Relaxed structures from a DFT study of the bcc Mo(110) / 7 atomic planes of hcp Ti(0001) / bcc Mo(110) junction

They can include metastable forms and reference structures, such as a clean host or a free molecule. Learned potentials proposed many of the starting structures, and made any amorphous part.

The stack (Mo150Ti98), relaxed in r2SCAN under constraints:
248
Lattice="7.7343 0 0 0 13.5799 0 0 0 50" pbc="T T F"
Mo 3.867 0 6.5
Mo 6.445 0.905 6.5
Mo 1.289 1.811 6.5
Mo 3.867 2.716 6.5
Mo 6.445 3.621 6.5
Mo 1.289 4.527 6.5
Mo 3.867 5.432 6.5
Mo 6.445 6.337 6.5
Mo 1.289 7.243 6.5
Mo 3.867 8.148 6.5
Mo 6.445 9.053 6.5
Mo 1.289 9.959 6.5
Mo 3.867 10.864 6.5
Mo 6.445 11.769 6.5
Mo 1.289 12.675 6.5
Mo 0 0 8.731
Mo 2.578 0.905 8.731
Mo 5.156 1.811 8.731
Mo 0 2.716 8.731
Mo 2.578 3.621 8.731
Mo 5.156 4.527 8.731
Mo 0 5.432 8.731
Mo 2.578 6.337 8.731
Mo 5.156 7.243 8.731
Mo 0 8.148 8.731
Mo 2.578 9.053 8.731
Mo 5.156 9.959 8.731
Mo 0 10.864 8.731
Mo 2.578 11.769 8.731
Mo 5.156 12.675 8.731
Mo 3.866 0 10.953
Mo 6.448 0.912 10.953
Mo 1.291 1.82 10.956
Mo 3.866 2.724 10.961
Mo 6.441 3.628 10.968
Mo 1.282 4.531 10.972
Mo 3.862 5.434 10.974
Mo 6.444 6.337 10.975
Mo 1.29 7.239 10.975
Mo 3.871 8.142 10.972
Mo 6.452 9.046 10.969
Mo 1.296 9.951 10.966
Mo 3.871 10.856 10.959
Mo 6.445 11.761 10.953
Mo 1.286 12.669 10.951
Mo 0.003 0.001 13.144
Mo 2.565 0.898 13.15
Mo 5.134 1.801 13.169
Mo 7.711 2.708 13.19
Mo 2.56 3.618 13.202
Mo 5.143 4.525 13.213
Mo 7.725 5.43 13.223
Mo 2.575 6.336 13.226
Mo 5.161 7.241 13.224
Mo 0.011 8.147 13.219
Mo 2.591 9.052 13.207
Mo 5.172 9.958 13.191
Mo 0.023 10.869 13.182
Mo 2.602 11.779 13.17
Mo 5.174 12.683 13.151
Mo 6.421 0.9 15.397
Mo 1.232 1.814 15.377
Mo 3.78 2.724 15.371
Mo 6.348 3.617 15.404
Mo 1.207 4.521 15.427
Mo 3.815 5.431 15.437
Mo 6.428 6.339 15.442
Mo 1.308 7.248 15.441
Mo 3.92 8.156 15.432
Mo 6.527 9.062 15.419
Mo 1.387 9.965 15.401
Mo 3.959 10.856 15.366
Mo 6.512 11.755 15.354
Mo 1.324 12.667 15.382
Mo 3.875 13.572 15.4
Ti 0.488 11.061 17.636
Ti 3.283 12.036 17.648
Ti 1.394 0.51 17.735
Ti 4.332 1.531 17.684
Ti 7.172 2.51 17.664
Ti 2.188 3.467 17.664
Ti 4.897 4.421 17.679
Ti 7.59 5.371 17.686
Ti 2.532 6.316 17.687
Ti 5.198 7.263 17.687
Ti 0.132 8.212 17.683
Ti 2.81 9.157 17.672
Ti 5.499 10.101 17.65
Ti 6.186 13.041 17.705
Ti 3.161 0.133 19.944
Ti 0.321 12.696 19.948
Ti 5.943 1.139 19.966
Ti 0.954 2.115 19.999
Ti 3.692 3.051 20.006
Ti 6.425 4.001 20.011
Ti 1.424 4.956 20.016
Ti 4.146 5.912 20.025
Ti 6.871 6.873 20.024
Ti 1.873 7.836 20.016
Ti 4.618 8.803 20.001
Ti 7.368 9.78 19.975
Ti 2.405 10.743 19.958
Ti 5.21 11.7 19.95
Ti 1.385 0.456 22.277
Ti 4.159 1.426 22.295
Ti 6.925 2.401 22.317
Ti 1.955 3.378 22.331
Ti 4.711 4.344 22.337
Ti 7.465 5.31 22.342
Ti 2.48 6.277 22.349
Ti 5.23 7.241 22.347
Ti 0.246 8.209 22.336
Ti 3.002 9.176 22.325
Ti 5.76 10.14 22.316
Ti 0.788 11.108 22.301
Ti 3.557 12.084 22.28
Ti 6.335 13.061 22.268
Ti 3.047 0.115 24.589
Ti 5.814 1.081 24.601
Ti 0.845 2.054 24.615
Ti 3.604 3.026 24.628
Ti 6.362 3.998 24.642
Ti 4.701 8.844 24.645
Ti 7.471 9.812 24.627
Ti 2.505 10.788 24.607
Ti 5.265 11.765 24.59
Ti 0.287 12.734 24.583
Ti 1.388 4.971 24.656
Ti 4.149 5.943 24.668
Ti 6.91 6.916 24.667
Ti 1.936 7.882 24.658
Ti 1.376 0.451 26.909
Ti 4.124 1.418 26.911
Ti 6.875 2.389 26.923
Ti 1.898 3.358 26.936
Ti 4.655 4.322 26.946
Ti 5.819 10.161 26.928
Ti 0.853 11.137 26.912
Ti 3.612 12.1 26.91
Ti 6.364 13.062 26.911
Ti 7.416 5.291 26.959
Ti 2.45 6.268 26.975
Ti 5.228 7.243 26.984
Ti 0.278 8.216 26.973
Ti 3.052 9.186 26.954
Ti 3.044 0.088 29.229
Ti 5.768 1.051 29.23
Ti 0.768 2.013 29.24
Ti 7.583 9.875 29.25
Ti 2.586 10.811 29.243
Ti 5.32 11.757 29.24
Ti 0.321 12.711 29.237
Ti 3.514 2.979 29.258
Ti 6.265 3.956 29.283
Ti 1.302 4.924 29.299
Ti 4.104 5.882 29.306
Ti 6.946 6.875 29.307
Ti 2.054 7.891 29.308
Ti 4.838 8.897 29.285
Ti 0.285 8.267 31.517
Ti 1.431 0.494 31.567
Ti 4.096 1.44 31.568
Ti 6.764 2.39 31.573
Ti 1.707 3.336 31.583
Ti 4.397 4.281 31.605
Ti 7.118 5.24 31.619
Ti 2.177 6.215 31.607
Ti 5.077 7.218 31.551
Ti 3.225 9.288 31.567
Ti 6.067 10.267 31.587
Ti 1.085 11.223 31.589
Ti 3.795 12.177 31.574
Ti 6.488 13.129 31.567
Mo 5.328 0.518 33.811
Mo 0.209 1.427 33.813
Mo 2.821 2.335 33.822
Mo 5.428 3.241 33.835
Mo 5.249 11.376 33.85
Mo 0.108 12.279 33.827
Mo 2.715 13.189 33.816
Mo 0.288 4.144 33.854
Mo 2.861 5.036 33.888
Mo 5.414 5.934 33.901
Mo 0.226 6.846 33.873
Mo 2.777 7.751 33.854
Mo 5.324 8.659 33.856
Mo 0.134 9.572 33.876
Mo 2.683 10.482 33.882
Mo 1.476 0.514 36.027
Mo 4.062 1.419 36.03
Mo 6.646 2.325 36.035
Mo 1.493 3.23 36.047
Mo 4.045 12.283 36.041
Mo 6.626 13.187 36.03
Mo 4.074 4.136 36.063
Mo 6.659 5.047 36.072
Mo 1.504 5.957 36.083
Mo 4.076 6.862 36.102
Mo 6.64 7.759 36.11
Mo 1.468 8.657 36.104
Mo 4.036 9.559 36.085
Mo 6.613 10.465 36.064
Mo 1.462 11.375 36.052
Mo 5.345 0.515 38.278
Mo 0.192 1.416 38.278
Mo 2.773 2.319 38.281
Mo 5.354 3.224 38.284
Mo 0.198 4.129 38.288
Mo 2.773 5.033 38.294
Mo 5.347 5.938 38.3
Mo 0.188 6.846 38.302
Mo 2.768 7.757 38.3
Mo 5.349 8.669 38.3
Mo 0.193 9.577 38.298
Mo 2.768 10.482 38.292
Mo 5.343 11.385 38.285
Mo 0.184 12.288 38.281
Mo 2.764 13.192 38.279
Mo 1.479 0.514 40.522
Mo 4.057 1.42 40.522
Mo 6.636 2.325 40.522
Mo 1.479 3.23 40.522
Mo 4.057 4.136 40.522
Mo 6.636 5.041 40.522
Mo 1.479 5.946 40.522
Mo 4.057 6.852 40.522
Mo 6.636 7.757 40.522
Mo 1.479 8.662 40.522
Mo 4.057 9.568 40.522
Mo 6.636 10.473 40.522
Mo 1.479 11.378 40.522
Mo 4.057 12.284 40.522
Mo 6.636 13.189 40.522
Mo 5.347 0.514 42.753
Mo 0.19 1.42 42.753
Mo 2.768 2.325 42.753
Mo 5.347 3.23 42.753
Mo 0.19 4.136 42.753
Mo 2.768 5.041 42.753
Mo 5.347 5.946 42.753
Mo 0.19 6.852 42.753
Mo 2.768 7.757 42.753
Mo 5.347 8.662 42.753
Mo 0.19 9.568 42.753
Mo 2.768 10.473 42.753
Mo 5.347 11.378 42.753
Mo 0.19 12.284 42.753
Mo 2.768 13.189 42.753

The stack (Mo150Ti98), relaxed in r2SCAN under constraints:
248
Lattice="7.7343 0 0 0 13.5799 0 0 0 50" pbc="T T F"
Mo 3.867 0 6.5
Mo 6.445 0.905 6.5
Mo 1.289 1.811 6.5
Mo 3.867 2.716 6.5
Mo 6.445 3.621 6.5
Mo 1.289 4.527 6.5
Mo 3.867 5.432 6.5
Mo 6.445 6.337 6.5
Mo 1.289 7.243 6.5
Mo 3.867 8.148 6.5
Mo 6.445 9.053 6.5
Mo 1.289 9.959 6.5
Mo 3.867 10.864 6.5
Mo 6.445 11.769 6.5
Mo 1.289 12.675 6.5
Mo 0 0 8.731
Mo 2.578 0.905 8.731
Mo 5.156 1.811 8.731
Mo 0 2.716 8.731
Mo 2.578 3.621 8.731
Mo 5.156 4.527 8.731
Mo 0 5.432 8.731
Mo 2.578 6.337 8.731
Mo 5.156 7.243 8.731
Mo 0 8.148 8.731
Mo 2.578 9.053 8.731
Mo 5.156 9.959 8.731
Mo 0 10.864 8.731
Mo 2.578 11.769 8.731
Mo 5.156 12.675 8.731
Mo 3.869 0.007 10.952
Mo 6.444 0.914 10.955
Mo 1.284 1.818 10.962
Mo 3.859 2.723 10.967
Mo 6.439 3.628 10.97
Mo 1.286 4.532 10.973
Mo 3.867 5.434 10.975
Mo 6.449 6.336 10.975
Mo 1.296 7.239 10.973
Mo 3.874 8.143 10.97
Mo 6.448 9.046 10.965
Mo 1.289 9.95 10.958
Mo 3.865 10.855 10.954
Mo 6.444 11.765 10.953
Mo 1.291 12.677 10.952
Mo 2.585 11.773 13.146
Mo 5.146 12.669 13.146
Mo 2.553 0.896 13.177
Mo 5.136 1.808 13.184
Mo 7.721 2.717 13.197
Mo 2.566 3.621 13.213
Mo 5.149 4.528 13.221
Mo 0 5.433 13.225
Mo 2.585 6.339 13.226
Mo 5.168 7.245 13.22
Mo 0.015 8.15 13.208
Mo 2.599 9.059 13.197
Mo 5.181 9.968 13.182
Mo 0.019 10.872 13.159
Mo 7.713 13.569 13.159
Mo 3.821 0.008 15.37
Mo 6.367 0.919 15.35
Mo 1.193 1.809 15.383
Mo 3.776 2.706 15.409
Mo 6.377 3.612 15.424
Mo 1.253 4.518 15.436
Mo 3.866 5.427 15.441
Mo 6.48 6.336 15.44
Mo 1.357 7.245 15.433
Mo 3.96 8.154 15.419
Mo 6.542 9.052 15.389
Mo 1.365 9.95 15.369
Mo 3.91 10.865 15.389
Mo 6.456 11.775 15.402
Mo 1.269 12.681 15.394
Ti 1.986 0.664 17.642
Ti 4.742 1.635 17.637
Ti 7.447 2.587 17.659
Ti 2.396 3.531 17.675
Ti 5.069 4.48 17.682
Ti 0.001 5.43 17.685
Ti 2.669 6.375 17.685
Ti 5.353 7.323 17.684
Ti 0.318 8.277 17.673
Ti 3.042 9.229 17.665
Ti 5.826 10.196 17.674
Ti 0.983 11.191 17.712
Ti 3.922 12.221 17.741
Ti 6.863 13.264 17.672
Ti 4.964 0.016 19.952
Ti 0.055 0.991 19.951
Ti 2.845 1.949 19.96
Ti 5.604 2.922 19.979
Ti 0.616 3.897 20
Ti 3.357 4.864 20.012
Ti 6.087 5.828 20.019
Ti 1.077 6.788 20.018
Ti 3.803 7.742 20.014
Ti 6.539 8.698 20.012
Ti 1.54 9.638 20.01
Ti 4.282 10.583 19.997
Ti 7.039 11.576 19.961
Ti 2.113 12.584 19.954
Ti 1.693 0.612 22.292
Ti 4.459 1.583 22.304
Ti 7.218 2.549 22.31
Ti 2.241 3.514 22.315
Ti 4.993 4.486 22.325
Ti 0.008 5.456 22.334
Ti 2.756 6.427 22.336
Ti 5.505 7.399 22.336
Ti 0.524 8.363 22.34
Ti 3.282 9.332 22.338
Ti 6.049 10.306 22.325
Ti 1.085 11.274 22.307
Ti 3.869 12.243 22.29
Ti 6.654 13.216 22.281
Ti 7.731 0.93 24.6
Ti 2.76 1.906 24.607
Ti 5.524 2.883 24.613
Ti 0.548 3.85 24.618
Ti 3.3 4.819 24.625
Ti 6.052 5.797 24.633
Ti 1.075 6.771 24.642
Ti 3.837 7.74 24.649
Ti 4.395 10.639 24.647
Ti 7.166 11.609 24.63
Ti 2.204 12.575 24.611
Ti 4.97 13.54 24.6
Ti 6.6 8.708 24.655
Ti 1.629 9.672 24.656
Ti 1.687 0.603 26.92
Ti 4.444 1.57 26.913
Ti 7.195 2.539 26.915
Ti 2.208 3.509 26.923
Ti 4.955 4.479 26.928
Ti 7.707 5.443 26.927
Ti 2.732 6.416 26.934
Ti 3.903 12.26 26.937
Ti 6.662 13.222 26.927
Ti 5.499 7.396 26.951
Ti 0.532 8.368 26.968
Ti 3.315 9.341 26.975
Ti 6.099 10.316 26.971
Ti 1.138 11.292 26.952
Ti 0.067 0.982 29.245
Ti 2.807 1.945 29.235
Ti 5.534 2.909 29.232
Ti 0.521 3.872 29.241
Ti 3.25 4.828 29.248
Ti 5.052 0.012 29.265
Ti 5.986 5.782 29.251
Ti 0.984 6.721 29.253
Ti 3.725 7.673 29.269
Ti 6.485 8.673 29.303
Ti 1.568 9.683 29.304
Ti 4.42 10.69 29.3
Ti 7.241 11.659 29.296
Ti 2.293 12.617 29.285
Ti 0.446 8.283 31.541
Ti 3.387 9.318 31.517
Ti 1.839 0.617 31.575
Ti 4.511 1.565 31.57
Ti 7.177 2.514 31.569
Ti 2.113 3.458 31.57
Ti 4.798 4.407 31.573
Ti 7.498 5.361 31.587
Ti 2.489 6.314 31.595
Ti 5.279 7.282 31.584
Ti 6.324 10.357 31.588
Ti 1.436 11.335 31.612
Ti 4.187 12.305 31.612
Ti 6.89 13.254 31.59
Mo 5.817 0.694 33.828
Mo 0.692 1.6 33.817
Mo 3.306 2.509 33.813
Mo 5.92 3.417 33.815
Mo 0.797 4.327 33.823
Mo 3.399 5.236 33.838
Mo 3.214 13.368 33.842
Mo 5.979 6.133 33.87
Mo 0.801 7.032 33.886
Mo 3.345 7.948 33.865
Mo 5.891 8.857 33.853
Mo 0.705 9.764 33.861
Mo 3.256 10.671 33.886
Mo 5.802 11.581 33.902
Mo 0.63 12.47 33.868
Mo 2.004 0.703 36.04
Mo 4.587 1.609 36.033
Mo 7.173 2.514 36.029
Mo 2.024 3.42 36.029
Mo 4.607 4.326 36.036
Mo 7.188 5.231 36.048
Mo 2.038 6.141 36.058
Mo 4.619 7.049 36.074
Mo 7.191 7.954 36.097
Mo 2.022 8.854 36.109
Mo 4.584 9.75 36.108
Mo 7.152 10.65 36.094
Mo 1.992 11.558 36.076
Mo 4.575 12.47 36.069
Mo 7.159 13.378 36.055
Mo 5.878 0.709 38.283
Mo 0.725 1.613 38.28
Mo 3.306 2.515 38.279
Mo 5.887 3.417 38.279
Mo 0.734 4.32 38.281
Mo 3.312 5.224 38.284
Mo 5.886 6.127 38.289
Mo 0.727 7.031 38.296
Mo 3.304 7.937 38.3
Mo 5.883 8.847 38.301
Mo 0.73 9.759 38.302
Mo 3.308 10.669 38.302
Mo 5.882 11.575 38.298
Mo 0.722 12.479 38.291
Mo 3.298 13.384 38.286
Mo 2.017 0.702 40.523
Mo 4.595 1.608 40.523
Mo 7.173 2.513 40.523
Mo 2.017 3.418 40.523
Mo 4.595 4.324 40.523
Mo 7.173 5.229 40.523
Mo 2.017 6.134 40.523
Mo 4.595 7.04 40.523
Mo 7.173 7.945 40.523
Mo 2.017 8.85 40.523
Mo 4.595 9.756 40.523
Mo 7.173 10.661 40.523
Mo 2.017 11.566 40.523
Mo 4.595 12.472 40.523
Mo 7.173 13.377 40.523
Mo 5.884 0.702 42.753
Mo 0.728 1.608 42.753
Mo 3.306 2.513 42.753
Mo 5.884 3.418 42.753
Mo 0.728 4.324 42.753
Mo 3.306 5.229 42.753
Mo 5.884 6.134 42.753
Mo 0.728 7.04 42.753
Mo 3.306 7.945 42.753
Mo 5.884 8.85 42.753
Mo 0.728 9.756 42.753
Mo 3.306 10.661 42.753
Mo 5.884 11.566 42.753
Mo 0.728 12.472 42.753
Mo 3.306 13.377 42.753

The stack (Mo150Ti98), relaxed in r2SCAN under constraints:
248
Lattice="7.7343 0 0 0 13.5799 0 0 0 50" pbc="T T F"
Mo 3.867 0 6.5
Mo 6.445 0.905 6.5
Mo 1.289 1.811 6.5
Mo 3.867 2.716 6.5
Mo 6.445 3.621 6.5
Mo 1.289 4.527 6.5
Mo 3.867 5.432 6.5
Mo 6.445 6.337 6.5
Mo 1.289 7.243 6.5
Mo 3.867 8.148 6.5
Mo 6.445 9.053 6.5
Mo 1.289 9.959 6.5
Mo 3.867 10.864 6.5
Mo 6.445 11.769 6.5
Mo 1.289 12.675 6.5
Mo 0 0 8.731
Mo 2.578 0.905 8.731
Mo 5.156 1.811 8.731
Mo 0 2.716 8.731
Mo 2.578 3.621 8.731
Mo 5.156 4.527 8.731
Mo 0 5.432 8.731
Mo 2.578 6.337 8.731
Mo 5.156 7.243 8.731
Mo 0 8.148 8.731
Mo 2.578 9.053 8.731
Mo 5.156 9.959 8.731
Mo 0 10.864 8.731
Mo 2.578 11.769 8.731
Mo 5.156 12.675 8.731
Mo 6.448 0.91 10.952
Mo 1.29 1.818 10.953
Mo 3.864 2.724 10.958
Mo 6.439 3.628 10.965
Mo 1.282 4.533 10.969
Mo 3.863 5.438 10.971
Mo 6.444 6.342 10.974
Mo 1.291 7.243 10.975
Mo 3.872 8.146 10.974
Mo 6.452 9.049 10.972
Mo 1.294 9.952 10.969
Mo 3.869 10.856 10.962
Mo 6.444 11.76 10.956
Mo 1.287 12.667 10.953
Mo 3.868 13.578 10.953
Mo 0 0 13.144
Mo 2.563 0.897 13.149
Mo 5.133 1.799 13.167
Mo 7.711 2.709 13.18
Mo 2.561 3.621 13.188
Mo 5.144 4.527 13.203
Mo 7.724 5.432 13.217
Mo 2.573 6.338 13.223
Mo 5.159 7.243 13.226
Mo 0.009 8.149 13.225
Mo 2.591 9.055 13.215
Mo 5.174 9.961 13.204
Mo 0.024 10.871 13.193
Mo 2.602 11.778 13.173
Mo 5.171 12.681 13.152
Mo 3.866 0.006 15.401
Mo 6.417 0.911 15.386
Mo 1.23 1.822 15.358
Mo 3.781 2.725 15.359
Mo 6.349 3.615 15.395
Mo 1.206 4.516 15.416
Mo 3.811 5.422 15.429
Mo 6.422 6.329 15.439
Mo 1.302 7.238 15.442
Mo 3.916 8.147 15.439
Mo 6.524 9.057 15.43
Mo 1.387 9.962 15.411
Mo 3.958 10.856 15.377
Mo 6.509 11.762 15.374
Mo 1.32 12.677 15.396
Ti 7.22 2.501 17.636
Ti 2.217 3.465 17.644
Ti 1.488 0.508 17.72
Ti 4.405 1.526 17.654
Ti 4.911 4.412 17.668
Ti 7.591 5.357 17.68
Ti 2.526 6.307 17.685
Ti 5.191 7.255 17.687
Ti 0.13 8.2 17.687
Ti 2.821 9.15 17.683
Ti 5.526 10.104 17.669
Ti 0.533 11.058 17.667
Ti 3.354 12.032 17.682
Ti 6.282 13.045 17.731
Ti 7.374 0.857 19.948
Ti 2.487 1.858 19.947
Ti 4.542 13.423 19.949
Ti 5.297 2.821 19.952
Ti 0.34 3.784 19.965
Ti 3.093 4.761 19.988
Ti 5.839 5.731 20.007
Ti 0.841 6.694 20.019
Ti 3.567 7.657 20.024
Ti 6.291 8.615 20.018
Ti 1.289 9.568 20.015
Ti 4.023 10.518 20.012
Ti 6.76 11.453 20.008
Ti 1.769 12.42 19.979
Ti 1.373 0.497 22.282
Ti 4.154 1.471 22.283
Ti 6.924 2.447 22.299
Ti 1.952 3.418 22.311
Ti 4.708 4.384 22.32
Ti 7.464 5.351 22.331
Ti 2.482 6.321 22.344
Ti 5.232 7.29 22.35
Ti 0.245 8.261 22.349
Ti 2.994 9.226 22.35
Ti 5.75 10.187 22.35
Ti 0.782 11.16 22.339
Ti 3.552 12.135 22.316
Ti 6.323 13.105 22.296
Ti 7.434 0.825 24.586
Ti 2.459 1.794 24.581
Ti 5.221 2.77 24.587
Ti 0.249 3.743 24.6
Ti 3.008 4.713 24.615
Ti 5.764 5.684 24.627
Ti 0.787 6.657 24.637
Ti 3.549 7.629 24.65
Ti 6.864 11.503 24.637
Ti 1.898 12.474 24.618
Ti 4.669 13.441 24.601
Ti 6.309 8.596 24.66
Ti 1.336 9.564 24.664
Ti 4.098 10.533 24.654
Ti 1.404 0.494 26.931
Ti 4.149 1.469 26.919
Ti 6.895 2.427 26.92
Ti 1.912 3.387 26.927
Ti 4.669 4.356 26.936
Ti 7.424 5.331 26.947
Ti 6.376 13.105 26.938
Ti 2.447 6.309 26.959
Ti 5.208 7.284 26.973
Ti 0.243 8.257 26.983
Ti 3.022 9.231 26.987
Ti 5.802 10.21 26.983
Ti 0.84 11.182 26.973
Ti 3.604 12.143 26.953
Ti 7.518 0.863 29.255
Ti 2.519 1.813 29.258
Ti 5.25 2.765 29.261
Ti 0.238 3.721 29.258
Ti 2.961 4.683 29.258
Ti 5.69 5.647 29.269
Ti 0.694 6.613 29.287
Ti 3.442 7.593 29.315
Ti 6.215 8.575 29.33
Ti 1.288 9.56 29.337
Ti 4.12 10.552 29.333
Ti 6.944 11.54 29.337
Ti 2.01 12.522 29.318
Ti 4.772 13.495 29.268
Ti 3.227 0.322 31.619
Ti 6.001 1.278 31.623
Ti 0.991 2.234 31.617
Ti 3.69 3.193 31.614
Ti 6.37 4.14 31.615
Ti 1.3 5.087 31.615
Ti 3.96 6.038 31.619
Ti 6.629 6.985 31.626
Ti 1.576 7.932 31.64
Ti 2.186 10.833 31.632
Ti 5.144 11.895 31.572
Ti 0.353 12.919 31.598
Ti 4.287 8.886 31.658
Ti 7.053 9.85 31.658
Mo 7.658 0.556 33.932
Mo 2.484 1.451 33.906
Mo 5.069 2.351 33.879
Mo 7.672 3.261 33.867
Mo 2.548 4.169 33.861
Mo 5.161 5.078 33.862
Mo 0.039 5.987 33.868
Mo 2.647 6.893 33.88
Mo 5.247 7.799 33.894
Mo 0.095 8.695 33.922
Mo 5.201 10.494 33.93
Mo 0.022 11.403 33.908
Mo 2.573 12.309 33.904
Mo 5.115 13.222 33.917
Mo 2.655 9.583 33.953
Mo 3.845 0.538 36.117
Mo 6.426 1.445 36.102
Mo 1.276 2.354 36.091
Mo 3.856 3.258 36.08
Mo 6.44 4.164 36.075
Mo 1.29 5.069 36.077
Mo 3.875 5.974 36.081
Mo 6.458 6.88 36.09
Mo 1.303 7.785 36.106
Mo 3.888 8.694 36.118
Mo 6.469 9.606 36.126
Mo 1.308 10.513 36.144
Mo 1.272 13.213 36.14
Mo 3.877 11.413 36.155
Mo 6.44 12.31 36.154
Mo 0.001 0.553 38.341
Mo 2.576 1.456 38.335
Mo 5.151 2.359 38.33
Mo 7.729 3.262 38.327
Mo 2.575 4.166 38.326
Mo 5.156 5.067 38.326
Mo 0.002 5.97 38.328
Mo 2.583 6.874 38.331
Mo 5.163 7.779 38.334
Mo 0.004 8.684 38.339
Mo 2.578 9.589 38.346
Mo 5.153 10.496 38.349
Mo 7.732 11.406 38.348
Mo 2.579 12.318 38.347
Mo 5.159 13.227 38.346
Mo 3.866 0.544 40.569
Mo 6.444 1.449 40.569
Mo 1.288 2.354 40.569
Mo 3.866 3.26 40.569
Mo 6.444 4.165 40.569
Mo 1.288 5.07 40.569
Mo 3.866 5.976 40.569
Mo 6.444 6.881 40.569
Mo 1.288 7.786 40.569
Mo 3.866 8.692 40.569
Mo 6.444 9.597 40.569
Mo 1.288 10.502 40.569
Mo 3.866 11.408 40.569
Mo 6.444 12.313 40.569
Mo 1.288 13.218 40.569
Mo 7.733 0.544 42.8
Mo 2.577 1.449 42.8
Mo 5.155 2.354 42.8
Mo 7.733 3.26 42.8
Mo 2.577 4.165 42.8
Mo 5.155 5.07 42.8
Mo 7.733 5.976 42.8
Mo 2.577 6.881 42.8
Mo 5.155 7.786 42.8
Mo 7.733 8.692 42.8
Mo 2.577 9.597 42.8
Mo 5.155 10.502 42.8
Mo 7.733 11.408 42.8
Mo 2.577 12.313 42.8
Mo 5.155 13.218 42.8
